Relaxed structures from a DFT study of these cases:
- a single Ir adatom on monolayer MoS2
- a 2-atom Ir cluster on monolayer MoS2
- a 3-atom Ir cluster on monolayer MoS2
- a 4-atom Ir cluster on monolayer MoS2
- a 5-atom Ir cluster on monolayer MoS2
- a 6-atom Ir cluster on monolayer MoS2

They can include metastable forms and reference structures, such as a clean host or a free molecule. Learned potentials proposed many of the starting structures, and made any amorphous part.

A slab (Ir3Mo16S32, net moment 3 μB), relaxed in rev-vdW-DF2:
51
Lattice="12.6803 0 0 6.3402 10.9815 0 0 0 21.5842" pbc="T T F"
S 3.209 3.675 1.939
S 12.642 3.675 1.939
S 1.585 0.903 1.977
S 4.765 0.903 2.012
S 7.925 0.905 2.012
S 11.086 0.903 2.012
S 6.347 3.645 1.993
S 9.503 3.645 1.993
S 4.766 6.411 1.961
S 7.925 6.405 1.975
S 11.084 6.411 1.961
S 14.265 6.42 1.957
S 6.339 9.148 1.996
S 9.511 9.148 1.997
S 12.687 9.166 1.984
S 15.844 9.166 1.984
Mo 14.265 2.824 3.484
Mo 3.177 5.499 3.519
Mo 6.34 5.489 3.544
Mo 9.511 5.489 3.544
Mo 12.674 5.499 3.519
Mo 11.117 8.228 3.541
Mo 14.265 8.236 3.546
Mo 17.414 8.228 3.541
Mo 9.532 10.97 3.55
Mo 18.999 10.97 3.55
Mo 4.752 2.746 3.562
Mo 7.925 2.738 3.573
Mo 11.099 2.746 3.562
Mo 7.925 8.224 3.56
Mo 12.683 10.97 3.582
Mo 15.848 10.97 3.582
S 1.585 1.044 4.98
S 3.161 3.689 5.092
S 6.337 3.671 5.127
S 9.513 3.671 5.127
S 12.69 3.689 5.093
S 4.745 6.397 5.106
S 7.925 6.384 5.117
S 11.105 6.397 5.106
S 14.265 6.399 5.093
S 12.687 9.13 5.131
S 15.844 9.13 5.131
S 4.786 0.94 5.233
S 7.925 0.913 5.152
S 11.065 0.939 5.233
S 6.317 9.062 5.181
S 9.533 9.062 5.181
Ir 0.231 0.034 6.419
Ir 2.94 0.034 6.42
Ir 7.926 10.967 8.434

A slab (Ir4Mo16S32), relaxed in r2SCAN+rVV10:
52
Lattice="12.6896 0 0 6.3448 10.9895 0 0 0 21.6" pbc="T T F"
S 1.582 0.909 1.974
S 4.761 0.916 1.975
S 7.934 0.909 1.976
S 11.103 0.916 1.999
S 3.177 3.668 1.974
S 6.341 3.67 1.975
S 9.529 3.67 2.038
S 12.679 3.671 2.038
S 4.758 6.406 1.99
S 7.931 6.412 1.999
S 11.105 6.398 2.039
S 14.275 6.409 1.999
S 6.35 9.16 1.991
S 9.508 9.157 1.975
S 12.695 9.161 1.974
S 15.859 9.16 1.989
Mo 0.011 0.005 3.549
Mo 3.173 0.001 3.533
Mo 6.344 0 3.535
Mo 9.506 0.004 3.548
Mo 1.618 2.727 3.539
Mo 4.758 2.746 3.534
Mo 7.899 2.729 3.54
Mo 3.173 5.48 3.548
Mo 6.343 5.484 3.548
Mo 4.757 8.241 3.542
Mo 11.102 8.279 3.54
Mo 14.264 8.25 3.545
Mo 11.104 2.696 3.566
Mo 9.473 5.521 3.566
Mo 12.734 5.52 3.569
Mo 7.941 8.249 3.551
S 1.607 0.906 5.101
S 4.758 0.916 5.088
S 7.914 0.908 5.1
S 9.437 3.616 5.149
S 3.188 3.65 5.101
S 6.329 3.652 5.099
S 4.758 6.41 5.094
S 6.343 9.158 5.095
S 9.52 9.181 5.102
S 12.688 9.176 5.1
S 15.86 9.157 5.093
S 11.105 0.818 5.193
S 12.775 3.613 5.153
S 7.847 6.46 5.193
S 11.103 6.509 5.154
S 14.361 6.461 5.19
Ir 11.103 2.787 6.401
Ir 9.551 5.474 6.401
Ir 12.657 5.476 6.4
Ir 11.108 4.582 8.069

A slab (Ir4Mo16S32), relaxed in r2SCAN+rVV10:
52
Lattice="12.6896 0 0 6.3448 10.9895 0 0 0 21.6" pbc="T T F"
S 6.345 9.155 1.934
S 4.775 0.942 1.997
S 7.915 0.942 1.997
S 1.628 0.952 1.977
S 11.062 0.952 1.977
S 3.175 3.672 2.027
S 6.345 3.683 2.032
S 9.514 3.672 2.027
S 12.69 3.653 2.021
S 4.756 6.38 2.01
S 7.933 6.38 2.01
S 11.107 6.374 2.001
S 14.273 6.374 2.002
S 9.556 9.16 1.968
S 12.69 9.161 1.972
S 15.823 9.16 1.968
Mo 3.196 0.008 3.542
Mo 9.494 0.008 3.543
Mo 12.69 0.056 3.469
Mo 7.991 8.218 3.479
Mo 11.128 8.217 3.527
Mo 14.251 8.217 3.527
Mo 17.388 8.218 3.479
Mo 6.345 0.002 3.551
Mo 1.591 2.751 3.574
Mo 4.761 2.757 3.581
Mo 7.929 2.757 3.581
Mo 11.099 2.751 3.575
Mo 6.345 5.502 3.604
Mo 9.527 5.499 3.584
Mo 12.69 5.484 3.575
Mo 15.852 5.499 3.584
S 6.345 9.169 4.821
S 1.591 0.875 5.143
S 4.768 0.917 5.117
S 7.922 0.917 5.117
S 11.099 0.875 5.143
S 3.169 3.663 5.139
S 6.345 3.659 5.146
S 9.521 3.663 5.139
S 12.69 3.66 5.138
S 11.117 6.415 5.125
S 14.262 6.415 5.125
S 12.69 9.147 5.091
S 9.633 9.192 5.142
S 15.746 9.192 5.142
S 4.756 6.399 5.219
S 7.934 6.398 5.219
Ir 7.782 8.552 6.292
Ir 17.597 8.552 6.292
Ir 7.516 10.937 7.093
Ir 17.863 10.937 7.093

A slab (Ir4Mo16S32, net moment 2 μB), relaxed in r2SCAN+rVV10:
52
Lattice="12.6896 0 0 6.3448 10.9895 0 0 0 21.6" pbc="T T F"
S 4.755 6.381 1.949
S 1.577 0.916 2.012
S 4.769 0.915 1.994
S 7.949 0.912 2.015
S 11.127 0.91 2.032
S 6.361 3.645 1.993
S 9.534 3.64 1.999
S 3.181 3.657 1.964
S 12.671 3.68 1.983
S 7.939 6.396 2.011
S 11.101 6.437 1.998
S 14.258 6.425 1.975
S 6.337 9.154 2.008
S 9.512 9.173 2.035
S 12.666 9.166 2.007
S 15.823 9.186 1.976
Mo 4.764 2.746 3.545
Mo 14.265 2.793 3.523
Mo 6.328 5.475 3.542
Mo 9.547 5.473 3.542
Mo 12.686 5.509 3.545
Mo 15.854 5.491 3.512
Mo 14.261 8.25 3.545
Mo 17.388 8.201 3.501
Mo 3.192 0.026 3.571
Mo 6.35 0.004 3.564
Mo 7.944 2.743 3.566
Mo 11.127 2.756 3.569
Mo 7.923 8.226 3.57
Mo 11.097 8.252 3.579
Mo 6.354 10.983 3.556
Mo 15.872 10.983 3.58
S 4.784 0.934 5.121
S 7.935 0.915 5.125
S 3.172 3.686 5.081
S 6.341 3.658 5.109
S 9.531 3.659 5.12
S 12.704 3.69 5.11
S 7.953 6.346 5.093
S 4.726 6.389 5.085
S 11.111 6.409 5.12
S 14.279 6.411 5.088
S 6.243 9.017 5.068
S 15.85 9.136 5.104
S 12.692 9.162 5.124
S 11.109 0.926 5.201
S 1.692 1.041 5.161
S 9.503 9.214 5.189
Ir 6.566 10.796 6.305
Ir 8.408 9.197 7.112
Ir 7.915 6.778 7.173
Ir 6.028 8.381 7.196

A slab (Ir4Mo16S32, net moment 4 μB), relaxed in r2SCAN+rVV10:
52
Lattice="12.6896 0 0 6.3448 10.9895 0 0 0 21.6" pbc="T T F"
S 1.581 0.916 2.005
S 4.735 0.94 1.99
S 7.946 0.935 2.005
S 11.095 0.911 2.012
S 3.171 3.661 1.989
S 6.347 3.673 1.992
S 9.518 3.66 1.995
S 12.687 3.655 2.004
S 4.767 6.408 1.992
S 7.932 6.411 1.993
S 11.098 6.373 1.985
S 14.284 6.375 1.986
S 6.343 9.16 1.996
S 9.484 9.171 1.988
S 12.696 9.163 1.969
S 15.886 9.162 2.004
Mo 6.331 0.078 3.515
Mo 4.761 2.771 3.549
Mo 3.192 5.484 3.548
Mo 11.043 8.203 3.491
Mo 14.334 8.189 3.511
Mo 3.169 0.006 3.567
Mo 9.515 -0.001 3.582
Mo 1.589 2.748 3.56
Mo 11.099 2.746 3.563
Mo 7.929 2.769 3.556
Mo 6.349 5.498 3.553
Mo 9.508 5.484 3.555
Mo 12.692 5.487 3.564
Mo 4.775 8.231 3.557
Mo 7.917 8.24 3.556
Mo 6.342 10.986 3.564
S 12.703 9.168 4.829
S 1.575 0.923 5.116
S 11.113 0.921 5.122
S 12.69 3.649 5.115
S 3.177 3.666 5.113
S 6.344 3.679 5.113
S 9.515 3.665 5.121
S 4.77 6.402 5.112
S 7.927 6.408 5.111
S 6.345 9.156 5.122
S 4.695 0.982 5.193
S 7.974 0.972 5.197
S 14.299 6.327 5.185
S 11.088 6.362 5.161
S 9.47 9.168 5.163
S 15.926 9.165 5.191
Ir 14.091 8.32 6.331
Ir 11.309 8.357 6.345
Ir 12.668 10.797 6.327
Ir 12.714 9.173 8.277

A slab (Ir4Mo16S32), relaxed in PBEsol:
52
Lattice="12.5632 0 0 6.2816 10.8801 0 0 0 21.3849" pbc="T T F"
S 1.612 0.942 1.937
S 10.95 0.942 1.938
S 6.281 9.068 1.918
S 9.457 9.07 1.933
S 12.564 9.07 1.932
S 15.67 9.07 1.934
S 4.725 0.929 1.957
S 7.84 0.929 1.957
S 3.142 3.635 1.985
S 6.281 3.644 1.988
S 9.421 3.634 1.985
S 12.562 3.615 1.982
S 4.712 6.319 1.97
S 7.85 6.319 1.969
S 10.996 6.312 1.958
S 14.131 6.312 1.959
Mo 12.563 0.068 3.441
Mo 3.161 0.007 3.51
Mo 6.282 0.001 3.514
Mo 9.403 0.007 3.512
Mo 1.576 2.722 3.539
Mo 4.713 2.728 3.54
Mo 7.85 2.728 3.539
Mo 10.987 2.722 3.54
Mo 9.432 5.447 3.542
Mo 12.563 5.43 3.535
Mo 15.695 5.446 3.544
Mo 7.913 8.133 3.455
Mo 11.016 8.136 3.49
Mo 14.111 8.136 3.491
Mo 17.214 8.133 3.456
Mo 6.282 5.445 3.564
S 6.282 9.091 4.797
S 1.579 0.872 5.12
S 4.721 0.908 5.082
S 7.842 0.909 5.083
S 10.986 0.872 5.122
S 3.139 3.629 5.1
S 6.281 3.618 5.108
S 9.422 3.633 5.098
S 12.563 3.626 5.101
S 11.005 6.352 5.088
S 14.121 6.351 5.089
S 9.548 9.101 5.115
S 12.563 9.054 5.057
S 15.579 9.101 5.117
S 4.707 6.32 5.184
S 7.857 6.321 5.184
Ir 7.717 8.429 6.259
Ir 17.411 8.428 6.259
Ir 7.448 10.802 7.056
Ir 17.683 10.799 7.058

A slab (Ir4Mo16S32), relaxed in rev-vdW-DF2:
52
Lattice="12.6803 0 0 6.3402 10.9815 0 0 0 21.5842" pbc="T T F"
S 6.34 9.151 1.936
S 4.77 0.939 1.981
S 7.91 0.94 1.981
S 11.055 0.95 1.959
S 1.626 0.95 1.96
S 3.174 3.669 2.01
S 6.34 3.68 2.016
S 9.506 3.669 2.01
S 12.68 3.651 2.002
S 4.755 6.378 1.996
S 7.925 6.377 1.996
S 11.098 6.37 1.983
S 14.263 6.37 1.983
S 9.545 9.153 1.956
S 12.68 9.155 1.955
S 15.815 9.153 1.956
Mo 3.191 0.007 3.541
Mo 6.34 0.001 3.548
Mo 9.49 0.007 3.541
Mo 12.68 0.066 3.472
Mo 7.987 8.209 3.488
Mo 11.12 8.211 3.522
Mo 14.241 8.211 3.522
Mo 17.374 8.209 3.488
Mo 1.59 2.749 3.569
Mo 11.091 2.748 3.569
Mo 4.757 2.754 3.576
Mo 7.923 2.754 3.576
Mo 6.34 5.498 3.601
Mo 9.521 5.495 3.579
Mo 12.68 5.48 3.569
Mo 15.84 5.495 3.579
S 6.34 9.174 4.834
S 4.764 0.916 5.126
S 7.917 0.916 5.126
S 3.165 3.66 5.146
S 9.515 3.66 5.146
S 12.68 3.658 5.143
S 11.109 6.41 5.132
S 14.251 6.41 5.132
S 12.68 9.138 5.099
S 1.592 0.88 5.158
S 11.088 0.879 5.158
S 6.34 3.654 5.154
S 4.749 6.386 5.228
S 7.931 6.385 5.228
S 9.636 9.187 5.153
S 15.725 9.187 5.153
Ir 7.783 8.533 6.322
Ir 17.577 8.533 6.322
Ir 7.514 10.924 7.128
Ir 17.847 10.925 7.13

A slab (Ir4Mo16S32, net moment 3.9 μB), relaxed in PBEsol:
52
Lattice="12.5632 0 0 6.2816 10.8801 0 0 0 21.3849" pbc="T T F"
S 4.686 0.929 1.948
S 3.138 3.625 1.943
S 6.285 3.638 1.948
S 4.721 6.345 1.948
S 10.988 6.311 1.949
S 14.14 6.312 1.945
S 1.565 0.905 1.966
S 7.868 0.924 1.966
S 10.982 0.9 1.975
S 9.424 3.624 1.956
S 12.559 3.621 1.965
S 7.855 6.349 1.952
S 6.281 9.069 1.956
S 9.39 9.079 1.951
S 12.57 9.072 1.95
S 15.727 9.072 1.965
Mo 3.139 0.005 3.531
Mo 6.265 0.089 3.484
Mo 1.573 2.721 3.52
Mo 4.714 2.743 3.508
Mo 7.848 2.742 3.519
Mo 10.987 2.719 3.527
Mo 3.161 5.43 3.507
Mo 6.287 5.444 3.513
Mo 9.413 5.43 3.52
Mo 12.567 5.435 3.529
Mo 4.728 8.148 3.519
Mo 10.926 8.119 3.467
Mo 14.201 8.1 3.481
Mo 7.839 8.157 3.521
Mo 6.278 10.875 3.527
Mo 15.698 10.877 3.549
S 12.582 9.078 4.782
S 1.558 0.916 5.082
S 11.003 0.912 5.09
S 3.147 3.63 5.075
S 6.279 3.643 5.077
S 9.419 3.628 5.088
S 12.565 3.611 5.081
S 4.723 6.336 5.076
S 7.846 6.343 5.079
S 10.977 6.287 5.137
S 6.281 9.063 5.088
S 9.364 9.082 5.138
S 4.635 0.985 5.166
S 7.898 0.971 5.168
S 14.162 6.245 5.161
S 15.779 9.073 5.164
Ir 13.961 8.225 6.298
Ir 11.194 8.274 6.305
Ir 12.534 10.702 6.296
Ir 12.604 9.09 8.228

A slab (Ir4Mo16S32, net moment 4 μB), relaxed in rev-vdW-DF2:
52
Lattice="12.6803 0 0 6.3402 10.9815 0 0 0 21.5842" pbc="T T F"
S 1.58 0.914 1.989
S 4.732 0.938 1.972
S 7.938 0.933 1.99
S 11.085 0.909 1.997
S 3.167 3.658 1.968
S 6.343 3.671 1.972
S 9.511 3.658 1.979
S 12.677 3.654 1.988
S 4.765 6.404 1.972
S 7.928 6.408 1.976
S 11.09 6.372 1.973
S 14.273 6.373 1.97
S 6.339 9.154 1.979
S 9.48 9.162 1.975
S 12.687 9.156 1.972
S 15.873 9.154 1.99
Mo 6.324 0.088 3.519
Mo 4.758 2.769 3.541
Mo 3.191 5.481 3.541
Mo 6.345 5.494 3.546
Mo 11.029 8.195 3.501
Mo 14.332 8.176 3.516
Mo 3.168 0.005 3.563
Mo 1.588 2.747 3.553
Mo 11.089 2.744 3.559
Mo 7.922 2.768 3.552
Mo 9.501 5.48 3.552
Mo 12.684 5.486 3.56
Mo 4.773 8.223 3.552
Mo 7.911 8.233 3.553
Mo 6.336 10.977 3.56
Mo 15.845 10.979 3.58
S 12.698 9.163 4.829
S 1.572 0.923 5.124
S 11.104 0.92 5.132
S 12.681 3.645 5.123
S 3.176 3.664 5.118
S 6.338 3.678 5.119
S 9.507 3.662 5.13
S 4.768 6.396 5.119
S 7.919 6.402 5.12
S 6.34 9.148 5.131
S 4.679 0.992 5.207
S 7.972 0.979 5.209
S 11.08 6.346 5.178
S 14.293 6.305 5.202
S 9.453 9.167 5.179
S 15.925 9.159 5.205
Ir 14.087 8.302 6.361
Ir 11.302 8.354 6.371
Ir 12.65 10.798 6.358
Ir 12.723 9.176 8.307

A slab (Ir5Mo16S32, net moment 3 μB), relaxed in r2SCAN+rVV10:
53
Lattice="12.6896 0 0 6.3448 10.9895 0 0 0 21.6" pbc="T T F"
S 1.583 0.897 1.958
S 4.786 0.92 1.984
S 7.919 0.87 2.003
S 11.092 0.918 2.029
S 9.512 3.629 2.002
S 12.688 3.636 1.982
S 3.199 3.68 1.964
S 6.34 3.683 1.974
S 4.761 6.435 1.997
S 7.917 6.437 1.991
S 11.118 6.391 2.009
S 14.301 6.435 1.985
S 12.673 9.142 2.039
S 6.32 9.18 1.987
S 9.538 9.162 1.992
S 15.844 9.166 2.025
Mo 3.187 0.033 3.523
Mo 1.623 2.721 3.501
Mo 7.885 2.72 3.53
Mo 11.113 2.743 3.547
Mo 4.769 2.759 3.536
Mo 3.183 5.504 3.546
Mo 6.337 5.507 3.549
Mo 9.493 5.476 3.542
Mo 12.752 5.47 3.538
Mo 11.09 8.225 3.545
Mo 7.919 8.285 3.535
Mo 0.012 0.009 3.555
Mo 14.27 8.232 3.588
Mo 17.443 8.255 3.565
Mo 12.668 10.984 3.579
Mo 15.848 10.987 3.589
S 1.605 0.931 5.09
S 4.746 0.938 5.107
S 7.909 0.915 5.126
S 3.189 3.66 5.081
S 6.342 3.676 5.109
S 9.374 3.657 5.104
S 12.857 3.673 5.135
S 11.142 6.25 5.089
S 4.759 6.415 5.111
S 14.299 6.399 5.121
S 7.931 6.48 5.101
S 6.339 9.174 5.113
S 9.435 9.247 5.146
S 15.861 9.153 5.138
S 11.114 0.894 5.188
S 12.676 9.141 5.216
Ir 11.105 2.979 6.308
Ir 10.904 8.018 6.331
Ir 8.773 6.676 7.136
Ir 8.812 4.152 7.164
Ir 10.945 5.438 7.154

A slab (Ir5Mo16S32, net moment 5 μB), relaxed in r2SCAN+rVV10:
53
Lattice="12.6896 0 0 6.3448 10.9895 0 0 0 21.6" pbc="T T F"
S 1.591 0.914 2.027
S 4.747 0.909 2.016
S 7.926 0.904 1.981
S 11.118 0.916 2.003
S 3.165 3.635 2.024
S 6.347 3.647 2.007
S 9.543 3.655 1.98
S 12.697 3.656 2.008
S 4.752 6.417 1.981
S 7.944 6.418 2.02
S 11.108 6.418 1.996
S 14.249 6.416 1.972
S 6.37 9.186 1.992
S 9.515 9.169 2.02
S 12.671 9.165 1.999
S 15.842 9.178 1.961
Mo 9.513 0.001 3.541
Mo 7.967 2.731 3.529
Mo 6.349 5.487 3.543
Mo 9.544 5.474 3.546
Mo 15.824 5.499 3.523
Mo 14.269 8.246 3.534
Mo 17.448 8.292 3.502
Mo 0.003 0 3.574
Mo 3.172 0.001 3.586
Mo 6.343 0.002 3.56
Mo 4.764 2.73 3.577
Mo 11.111 2.745 3.56
Mo 14.262 2.738 3.583
Mo 12.687 5.499 3.553
Mo 11.1 8.241 3.566
Mo 7.923 8.259 3.571
S 4.703 6.459 5.005
S 1.578 0.912 5.148
S 4.767 0.907 5.138
S 7.944 0.914 5.104
S 11.093 0.912 5.117
S 6.39 3.63 5.092
S 9.53 3.65 5.111
S 12.68 3.669 5.126
S 7.964 6.392 5.117
S 11.108 6.405 5.116
S 14.266 6.424 5.099
S 9.515 9.153 5.133
S 12.697 9.157 5.109
S 15.86 9.164 5.083
S 3.169 3.687 5.151
S 6.315 9.133 5.173
Ir 4.867 6.242 7.142
Ir 3.674 4.031 7.217
Ir 6.14 4.049 7.207
Ir 7.397 6.263 7.201
Ir 6.211 8.424 7.248

A slab (Ir5Mo16S32, net moment 1 μB), relaxed in r2SCAN+rVV10:
53
Lattice="12.6896 0 0 6.3448 10.9895 0 0 0 21.6" pbc="T T F"
S 1.589 0.877 1.995
S 4.755 0.876 1.994
S 7.928 0.882 2.016
S 11.107 0.882 2.016
S 9.517 3.644 1.952
S 3.172 3.669 1.956
S 6.324 3.662 1.967
S 12.71 3.662 1.968
S 4.743 6.44 1.988
S 7.898 6.44 1.984
S 11.137 6.44 1.985
S 14.291 6.44 1.988
S 9.517 9.139 2.022
S 6.344 9.162 2.026
S 12.69 9.162 2.026
S 15.862 9.182 2.033
Mo 1.607 2.729 3.516
Mo 4.737 2.729 3.515
Mo 7.873 2.727 3.501
Mo 11.16 2.726 3.5
Mo 6.318 5.499 3.535
Mo 9.517 5.537 3.48
Mo 12.717 5.5 3.535
Mo 15.862 5.5 3.54
Mo 0.02 0.001 3.581
Mo 6.325 0.001 3.58
Mo 9.517 0.006 3.611
Mo 7.922 8.243 3.582
Mo 11.113 8.243 3.582
Mo 14.279 8.253 3.577
Mo 17.445 8.253 3.577
Mo 9.517 10.972 3.568
S 9.518 3.664 4.867
S 1.605 0.925 5.116
S 4.739 0.925 5.116
S 3.173 3.654 5.078
S 4.746 6.412 5.109
S 7.915 6.368 5.136
S 11.119 6.368 5.136
S 14.289 6.412 5.109
S 9.517 9.149 5.138
S 15.862 9.15 5.146
S 6.347 9.157 5.141
S 12.688 9.157 5.14
S 7.91 0.923 5.185
S 11.124 0.922 5.186
S 6.182 3.724 5.178
S 12.854 3.725 5.181
Ir 8.016 3.037 6.325
Ir 11.02 3.036 6.324
Ir 8.319 5.429 7.126
Ir 10.716 5.429 7.126
Ir 9.518 3.539 8.348

A slab (Ir5Mo16S32, net moment 3 μB), relaxed in r2SCAN+rVV10:
53
Lattice="12.6896 0 0 6.3448 10.9895 0 0 0 21.6" pbc="T T F"
S 3.197 3.684 1.931
S 6.32 3.684 1.931
S 1.581 0.856 1.987
S 4.759 0.877 1.987
S 7.936 0.855 1.987
S 9.511 3.666 1.975
S 12.696 3.666 1.975
S 7.912 6.447 1.986
S 11.103 6.433 2.022
S 14.294 6.447 1.986
S 4.759 6.452 1.997
S 9.527 9.127 2.04
S 12.68 9.127 2.04
S 6.339 9.178 2.049
S 15.868 9.178 2.048
S 11.103 0.908 2.056
Mo 1.645 2.724 3.471
Mo 4.759 2.748 3.5
Mo 7.872 2.723 3.471
Mo 3.18 5.499 3.53
Mo 6.338 5.499 3.53
Mo 9.488 5.511 3.527
Mo 12.719 5.511 3.527
Mo 9.513 0.017 3.61
Mo 12.693 0.017 3.611
Mo 11.103 2.758 3.551
Mo 7.923 8.245 3.589
Mo 11.103 8.222 3.623
Mo 14.284 8.244 3.588
Mo 17.448 8.254 3.595
Mo 9.52 10.972 3.564
Mo 12.687 10.971 3.563
S 9.375 3.663 5.016
S 12.832 3.662 5.016
S 1.619 0.947 5.11
S 4.759 0.931 5.094
S 7.898 0.946 5.109
S 3.19 3.651 5.06
S 6.328 3.651 5.06
S 4.759 6.391 5.109
S 7.916 6.393 5.11
S 14.291 6.393 5.109
S 11.104 1.011 5.218
S 11.103 6.312 5.182
S 6.344 9.166 5.157
S 9.512 9.158 5.153
S 12.695 9.158 5.152
S 15.862 9.166 5.157
Ir 9.466 3.676 7.18
Ir 12.741 3.676 7.18
Ir 11.103 1.921 7.311
Ir 11.103 5.432 7.29
Ir 11.103 3.688 9.15

A slab (Ir5Mo16S32, net moment 2.8 μB), relaxed in PBEsol:
53
Lattice="12.5632 0 0 6.2816 10.8801 0 0 0 21.3849" pbc="T T F"
S 1.566 0.884 1.926
S 4.736 0.907 1.947
S 3.167 3.641 1.926
S 6.271 3.645 1.927
S 12.559 3.602 1.945
S 7.838 6.372 1.949
S 14.16 6.373 1.941
S 7.842 0.857 1.958
S 10.982 0.912 1.995
S 9.422 3.599 1.966
S 11.006 6.336 1.978
S 4.712 6.372 1.953
S 6.256 9.09 1.95
S 9.443 9.068 1.959
S 12.547 9.052 2
S 15.69 9.076 1.985
Mo 0.009 0.009 3.526
Mo 3.154 0.026 3.494
Mo 1.607 2.695 3.468
Mo 4.721 2.73 3.5
Mo 7.804 2.693 3.483
Mo 11.004 2.718 3.518
Mo 3.151 5.448 3.507
Mo 6.272 5.45 3.507
Mo 9.395 5.43 3.511
Mo 12.628 5.421 3.499
Mo 7.836 8.196 3.502
Mo 10.982 8.152 3.523
Mo 14.131 8.15 3.549
Mo 17.27 8.171 3.528
Mo 12.545 10.874 3.542
Mo 15.691 10.878 3.553
S 3.156 3.624 5.048
S 1.588 0.923 5.062
S 4.7 0.927 5.076
S 7.832 0.915 5.089
S 6.287 3.64 5.075
S 9.263 3.622 5.064
S 12.729 3.645 5.097
S 11.038 6.178 5.06
S 4.711 6.348 5.075
S 14.159 6.335 5.087
S 7.841 6.411 5.074
S 6.275 9.079 5.085
S 9.338 9.144 5.113
S 15.706 9.06 5.104
S 11 0.878 5.163
S 12.564 9.058 5.175
Ir 10.982 2.942 6.275
Ir 10.828 7.952 6.311
Ir 8.69 4.131 7.114
Ir 10.843 5.385 7.127
Ir 8.691 6.623 7.085

A slab (Ir5Mo16S32, net moment 2.9 μB), relaxed in rev-vdW-DF2:
53
Lattice="12.6803 0 0 6.3402 10.9815 0 0 0 21.5842" pbc="T T F"
S 1.581 0.894 1.943
S 3.194 3.676 1.945
S 4.78 0.916 1.965
S 7.916 0.87 1.983
S 11.084 0.922 2.018
S 9.508 3.633 1.997
S 12.676 3.637 1.969
S 6.334 3.678 1.952
S 4.757 6.43 1.977
S 7.915 6.429 1.977
S 11.107 6.39 2.006
S 14.29 6.43 1.965
S 12.664 9.135 2.023
S 6.316 9.172 1.972
S 9.53 9.151 1.981
S 15.836 9.16 2.008
Mo 3.183 0.029 3.521
Mo 1.623 2.72 3.497
Mo 7.875 2.718 3.523
Mo 4.764 2.755 3.527
Mo 3.18 5.499 3.539
Mo 6.331 5.5 3.541
Mo 12.747 5.471 3.535
Mo 7.91 8.274 3.536
Mo 0.011 0.008 3.555
Mo 11.107 2.744 3.554
Mo 9.482 5.478 3.553
Mo 11.083 8.226 3.555
Mo 14.263 8.226 3.581
Mo 17.431 8.248 3.56
Mo 12.661 10.977 3.571
Mo 15.837 10.98 3.585
S 1.604 0.931 5.1
S 4.743 0.936 5.114
S 7.902 0.918 5.132
S 3.187 3.657 5.088
S 6.333 3.672 5.114
S 9.351 3.654 5.118
S 12.851 3.676 5.14
S 11.141 6.24 5.107
S 4.755 6.408 5.118
S 14.293 6.396 5.13
S 7.917 6.473 5.12
S 15.851 9.146 5.146
S 6.333 9.166 5.126
S 11.105 0.885 5.201
S 12.679 9.143 5.215
S 9.426 9.236 5.152
Ir 11.092 2.972 6.337
Ir 10.916 8.023 6.37
Ir 8.787 4.161 7.199
Ir 10.947 5.433 7.199
Ir 8.774 6.679 7.163

A slab (Ir5Mo16S32, net moment 1 μB), relaxed in PBEsol:
53
Lattice="12.5632 0 0 6.2816 10.8801 0 0 0 21.3849" pbc="T T F"
S 3.141 3.633 1.916
S 6.264 3.623 1.93
S 9.422 3.605 1.927
S 12.58 3.623 1.931
S 4.696 6.378 1.947
S 7.816 6.379 1.939
S 11.029 6.379 1.939
S 14.149 6.378 1.947
S 1.572 0.866 1.954
S 4.709 0.866 1.954
S 7.851 0.873 1.981
S 10.993 0.873 1.98
S 9.422 9.046 1.982
S 6.281 9.072 1.987
S 12.564 9.072 1.987
S 15.704 9.093 1.996
Mo 9.422 5.49 3.441
Mo 0.021 0.003 3.546
Mo 6.261 0.003 3.546
Mo 1.591 2.7 3.479
Mo 4.69 2.7 3.478
Mo 7.795 2.697 3.474
Mo 11.05 2.696 3.474
Mo 6.258 5.444 3.496
Mo 12.587 5.444 3.496
Mo 15.704 5.444 3.502
Mo 7.843 8.159 3.546
Mo 11.002 8.159 3.546
Mo 14.136 8.17 3.541
Mo 17.272 8.17 3.541
Mo 9.422 10.862 3.531
Mo 9.422 0.007 3.581
S 9.423 3.646 4.836
S 3.141 3.616 5.044
S 1.591 0.917 5.083
S 4.69 0.917 5.083
S 6.109 3.691 5.146
S 12.736 3.692 5.147
S 4.7 6.345 5.074
S 7.836 6.302 5.107
S 11.009 6.302 5.107
S 14.145 6.345 5.074
S 6.285 9.065 5.106
S 9.422 9.059 5.103
S 12.56 9.065 5.106
S 15.704 9.053 5.113
S 7.827 0.907 5.157
S 11.018 0.907 5.157
Ir 7.924 2.981 6.291
Ir 10.921 2.98 6.291
Ir 8.228 5.364 7.087
Ir 10.617 5.364 7.087
Ir 9.423 3.482 8.308

A slab (Ir5Mo16S32, net moment 1 μB), relaxed in rev-vdW-DF2:
53
Lattice="12.6803 0 0 6.3402 10.9815 0 0 0 21.5842" pbc="T T F"
S 9.51 3.641 1.948
S 3.17 3.666 1.94
S 1.588 0.875 1.977
S 4.752 0.875 1.977
S 7.923 0.884 2.003
S 11.098 0.884 2.003
S 6.323 3.657 1.955
S 12.698 3.657 1.955
S 4.74 6.436 1.972
S 7.891 6.436 1.965
S 11.13 6.436 1.965
S 14.28 6.436 1.972
S 9.51 9.131 2.005
S 6.339 9.156 2.01
S 12.682 9.156 2.01
S 15.85 9.177 2.019
Mo 1.607 2.724 3.512
Mo 4.733 2.724 3.511
Mo 7.867 2.722 3.508
Mo 11.153 2.722 3.508
Mo 6.316 5.495 3.531
Mo 9.51 5.54 3.476
Mo 12.705 5.495 3.531
Mo 15.85 5.495 3.537
Mo 0.021 0.002 3.578
Mo 6.319 0.002 3.578
Mo 9.51 0.008 3.611
Mo 7.916 8.236 3.577
Mo 11.105 8.236 3.577
Mo 14.268 8.247 3.574
Mo 17.433 8.247 3.574
Mo 9.51 10.963 3.563
S 9.51 3.675 4.878
S 1.606 0.923 5.125
S 4.734 0.923 5.125
S 3.17 3.65 5.087
S 4.744 6.407 5.117
S 7.91 6.362 5.149
S 11.111 6.362 5.149
S 14.277 6.407 5.117
S 6.344 9.149 5.149
S 9.51 9.142 5.145
S 12.677 9.149 5.149
S 7.9 0.916 5.197
S 11.12 0.916 5.197
S 6.168 3.724 5.188
S 12.853 3.724 5.189
S 15.85 9.142 5.155
Ir 8 3.022 6.354
Ir 11.021 3.021 6.354
Ir 8.306 5.422 7.159
Ir 10.715 5.422 7.159
Ir 9.511 3.521 8.384
